Relaxed structures: P6222 TaGe2(10-10) on P21/c HfO2(10-1)

1 cell of TaGe2(10-10) on 1 of HfO2(10-1), with [1-210] along [010]; the film is strained by +4.5% and −0.4% in the plane and −0.2% along its normal. The learned potential PET-MAD placed the film on the substrate, for up to three pairs of terminations. DFT then relaxed up to 6 Å on each side of the interface, with the rest of the substrate held and the rest of the film rigid, and the same atoms of each slab alone.

The interface (18 Ge, 20 Hf, 40 O and 9 Ta atoms), relaxed in r2SCAN+rVV10:
87
Lattice="5.1704 0 0 0 6.7011 0 0 0 48" pbc="T T F"
O 4.761 5.865 7.333
O 3.947 2.889 8.24
Hf 4.998 0.942 8.27
O 1.231 2.549 8.454
Hf 0.091 4.399 8.648
O 0.968 6.367 9.292
O 3.497 0.722 9.5
Hf 2.743 2.687 9.939
O 3.851 4.677 10.143
O 1.332 4.205 10.48
Hf 2.378 6.146 10.693
O 1.713 1.393 11.22
O 4.292 2.514 11.414
Hf 4.954 4.398 12.057
O 3.93 6.389 12.21
O 1.254 5.922 12.478
Hf 0.209 1.22 12.585
O 0.848 3.136 13.249
O 3.433 4.235 13.412
Hf 2.799 6.173 14.046
O 3.837 1.446 14.186
O 1.334 0.967 14.449
Hf 2.371 2.941 14.589
O 1.737 4.879 15.224
O 4.323 5.977 15.386
Hf 4.956 1.214 16.021
O 3.919 3.188 16.161
O 1.252 2.709 16.424
Hf 0.214 4.683 16.564
O 0.848 6.621 17.198
O 3.433 1.018 17.361
Hf 2.799 2.956 17.995
O 3.837 4.93 18.135
O 1.334 4.452 18.398
Hf 2.371 6.426 18.538
O 1.737 1.662 19.173
O 4.323 2.761 19.335
Hf 4.956 4.698 19.97
O 3.919 6.673 20.11
O 1.252 6.194 20.372
Hf 0.214 1.467 20.513
O 0.848 3.404 21.147
O 3.433 4.503 21.31
Hf 2.79 6.431 21.968
O 3.844 1.702 22.098
O 1.334 1.238 22.349
Hf 2.372 3.214 22.47
O 1.697 5.121 23.094
O 4.245 6.281 23.408
Hf 4.971 1.472 23.95
O 3.945 3.419 24.052
O 1.315 2.957 24.365
Hf 0.216 4.966 24.562
O 1.004 0.207 25.026
O 3.703 1.355 25.556
Hf 2.759 3.294 25.833
O 3.854 5.097 26.028
O 1.399 4.748 26.227
Hf 2.45 6.594 26.386
O 1.797 1.909 27.064
Ta 1.286 1.783 28.925
Ge 0.049 4.064 29.212
Ge 2.214 6.019 29.16
Ge 3.841 1.693 29.932
Ta 2.482 3.874 30.726
Ta 5.15 6.223 30.765
Ge 1.251 1.691 31.639
Ge 5.127 3.912 32.111
Ge 2.518 6.167 32.127
Ta 3.833 1.693 32.892
Ge 5.148 6.136 33.549
Ge 2.487 3.935 33.55
Ge 1.24 1.686 34.288
Ta 5.114 3.904 35.004
Ta 2.532 6.17 35.002
Ge 3.824 1.686 35.752
Ge 5.089 6.145 36.448
Ge 2.566 3.93 36.455
Ta 1.237 1.687 37.085
Ge 5.098 3.888 37.857
Ge 2.561 6.191 37.861
Ge 3.83 1.691 38.811
Ta 2.459 3.879 39.196
Ta 0.018 6.2 39.189
Ge 1.241 1.687 39.994
Ge 4.869 3.939 40.621
Ge 2.793 6.144 40.625

The slab of P21/c HfO2(10-1) alone (20 Hf and 40 O atoms), relaxed in r2SCAN+rVV10:
60
Lattice="5.1704 0 0 0 6.7011 0 0 0 33.6" pbc="T T F"
O 4.761 5.865 6.849
Hf 4.998 0.942 7.786
O 3.947 2.889 7.756
O 1.231 2.549 7.97
Hf 0.091 4.399 8.165
O 0.968 6.367 8.808
O 3.497 0.722 9.016
Hf 2.743 2.687 9.455
O 3.851 4.677 9.659
O 1.332 4.205 9.997
Hf 2.378 6.146 10.209
O 1.713 1.393 10.737
O 4.292 2.514 10.93
Hf 4.954 4.398 11.574
O 3.93 6.389 11.726
O 1.254 5.922 11.995
Hf 0.209 1.22 12.101
O 0.848 3.136 12.766
O 3.433 4.235 12.928
Hf 2.799 6.173 13.563
O 3.837 1.446 13.703
O 1.334 0.967 13.966
Hf 2.371 2.941 14.106
O 1.737 4.879 14.74
O 4.323 5.977 14.903
Hf 4.956 1.214 15.537
O 3.919 3.188 15.677
O 1.252 2.709 15.94
Hf 0.214 4.683 16.08
O 0.848 6.621 16.715
O 3.433 1.018 16.877
Hf 2.799 2.956 17.512
O 3.837 4.93 17.652
O 1.334 4.452 17.914
Hf 2.371 6.426 18.055
O 1.737 1.662 18.689
O 4.323 2.761 18.852
Hf 4.956 4.698 19.486
O 3.919 6.673 19.626
O 1.252 6.194 19.889
Hf 0.214 1.467 20.029
O 0.848 3.404 20.663
O 3.433 4.503 20.826
Hf 2.801 6.428 21.488
O 3.831 1.727 21.578
O 1.344 1.251 21.871
Hf 2.373 3.245 22.012
O 1.755 5.147 22.7
O 4.37 6.229 22.772
Hf 4.96 1.486 23.367
O 3.922 3.433 23.597
O 1.242 2.972 23.909
Hf 0.153 4.955 24.115
O 3.376 1.226 24.575
O 0.802 0.239 24.654
Hf 2.671 3.241 25.394
O 3.806 5.108 25.585
O 1.365 4.74 25.808
Hf 2.406 6.7 25.776
O 2.293 1.775 26.73

The strained slab of P6222 TaGe2(10-10) alone (18 Ge and 9 Ta atoms), relaxed in r2SCAN+rVV10:
27
Lattice="5.1704 0 0 0 6.7011 0 0 0 25.6" pbc="T T F"
Ta 1.293 1.694 7.022
Ge 0.252 4.078 7.091
Ge 2.339 6.013 7.095
Ge 3.878 1.695 7.863
Ta 2.553 3.862 8.697
Ta 0.031 6.227 8.695
Ge 1.291 1.694 9.605
Ge 0.012 3.916 10.046
Ge 2.57 6.173 10.047
Ta 3.876 1.695 10.841
Ge 2.548 3.95 11.504
Ge 0.033 6.139 11.502
Ge 1.292 1.694 12.245
Ta 5.166 3.912 12.961
Ta 2.583 6.177 12.96
Ge 3.875 1.694 13.71
Ge 2.618 3.938 14.413
Ge 5.14 6.153 14.406
Ta 1.288 1.695 15.043
Ge 5.149 3.896 15.815
Ge 2.612 6.199 15.819
Ge 3.882 1.699 16.769
Ta 0.069 6.207 17.146
Ta 2.51 3.886 17.154
Ge 1.292 1.695 17.951
Ge 4.92 3.947 18.579
Ge 2.844 6.152 18.583

The interface (18 Ge, 20 Hf, 40 O and 9 Ta atoms), relaxed in r2SCAN+rVV10:
87
Lattice="5.1704 0 0 0 6.7011 0 0 0 48" pbc="T T F"
O 4.761 5.865 7.399
Hf 4.998 0.942 8.335
O 3.947 2.889 8.306
O 1.231 2.549 8.519
Hf 0.091 4.399 8.714
O 0.968 6.367 9.358
O 3.497 0.722 9.566
Hf 2.743 2.687 10.005
O 3.851 4.677 10.209
O 1.332 4.205 10.546
Hf 2.378 6.146 10.759
O 1.713 1.393 11.286
O 4.292 2.514 11.479
Hf 4.954 4.398 12.123
O 3.93 6.389 12.275
O 1.254 5.922 12.544
Hf 0.209 1.22 12.651
O 0.848 3.136 13.315
O 3.433 4.235 13.478
Hf 2.799 6.173 14.112
O 3.837 1.446 14.252
O 1.334 0.967 14.515
Hf 2.371 2.941 14.655
O 1.737 4.879 15.29
O 4.323 5.977 15.452
Hf 4.956 1.214 16.087
O 3.919 3.188 16.227
O 1.252 2.709 16.489
Hf 0.214 4.683 16.63
O 0.848 6.621 17.264
O 3.433 1.018 17.427
Hf 2.799 2.956 18.061
O 3.837 4.93 18.201
O 1.334 4.452 18.464
Hf 2.371 6.426 18.604
O 1.737 1.662 19.238
O 4.323 2.761 19.401
Hf 4.956 4.698 20.036
O 3.919 6.673 20.176
O 1.252 6.194 20.438
Hf 0.214 1.467 20.578
O 0.848 3.404 21.213
O 3.433 4.503 21.376
Hf 2.789 6.431 22.032
O 3.834 1.702 22.151
O 1.332 1.24 22.423
Hf 2.374 3.222 22.54
O 1.719 5.129 23.194
O 4.286 6.259 23.417
Hf 4.957 1.464 23.995
O 3.939 3.409 24.115
O 1.28 2.971 24.433
Hf 0.196 4.971 24.64
O 0.931 0.216 25.147
O 3.557 1.296 25.478
Hf 2.705 3.275 25.883
O 3.804 5.081 26.06
O 1.368 4.747 26.351
Hf 2.44 6.596 26.476
O 1.87 1.93 27.208
Ge 3.83 0.026 28.949
Ge 1.76 2.104 29.057
Ge 0.126 4.431 29.623
Ta 4.106 2.198 30.489
Ta 1.299 6.634 30.513
Ge 2.72 4.431 30.993
Ge 3.944 6.606 31.824
Ge 1.476 2.219 31.881
Ta 0.113 4.419 32.574
Ge 3.976 2.17 33.233
Ge 1.438 6.64 33.251
Ge 2.718 4.411 33.929
Ta 1.421 2.192 34.685
Ta 4.009 6.627 34.684
Ge 0.129 4.407 35.4
Ge 4.033 2.147 36.133
Ge 1.399 6.669 36.131
Ta 2.714 4.409 36.809
Ge 1.446 2.182 37.602
Ge 3.99 6.635 37.602
Ge 0.135 4.406 38.043
Ta 4.055 2.221 38.945
Ta 1.376 6.59 38.938
Ge 2.723 4.409 39.831
Ge 4.225 0.106 40.546
Ge 1.235 2.024 40.532
Ta 0.132 4.411 40.636

The strained slab of P6222 TaGe2(10-10) alone (18 Ge and 9 Ta atoms), relaxed in r2SCAN+rVV10:
27
Lattice="5.1704 0 0 0 6.7011 0 0 0 25.6" pbc="T T F"
Ge 1.737 2.054 6.975
Ge 3.566 6.652 6.976
Ge 0.066 4.351 7.596
Ta 4.076 2.161 8.441
Ta 1.226 6.543 8.439
Ge 2.651 4.352 8.966
Ge 1.399 2.166 9.757
Ge 3.903 6.537 9.757
Ta 0.065 4.351 10.543
Ge 3.905 2.107 11.18
Ge 1.399 6.595 11.178
Ge 2.651 4.352 11.878
Ta 1.358 2.134 12.631
Ta 3.945 6.569 12.629
Ge 0.066 4.349 13.345
Ge 3.969 2.089 14.079
Ge 1.336 6.612 14.076
Ta 2.651 4.352 14.754
Ge 1.383 2.124 15.547
Ge 3.927 6.577 15.548
Ge 0.071 4.348 15.989
Ta 3.992 2.163 16.89
Ta 1.312 6.532 16.883
Ge 2.659 4.351 17.776
Ge 4.162 0.048 18.491
Ge 1.172 1.966 18.477
Ta 0.069 4.353 18.582
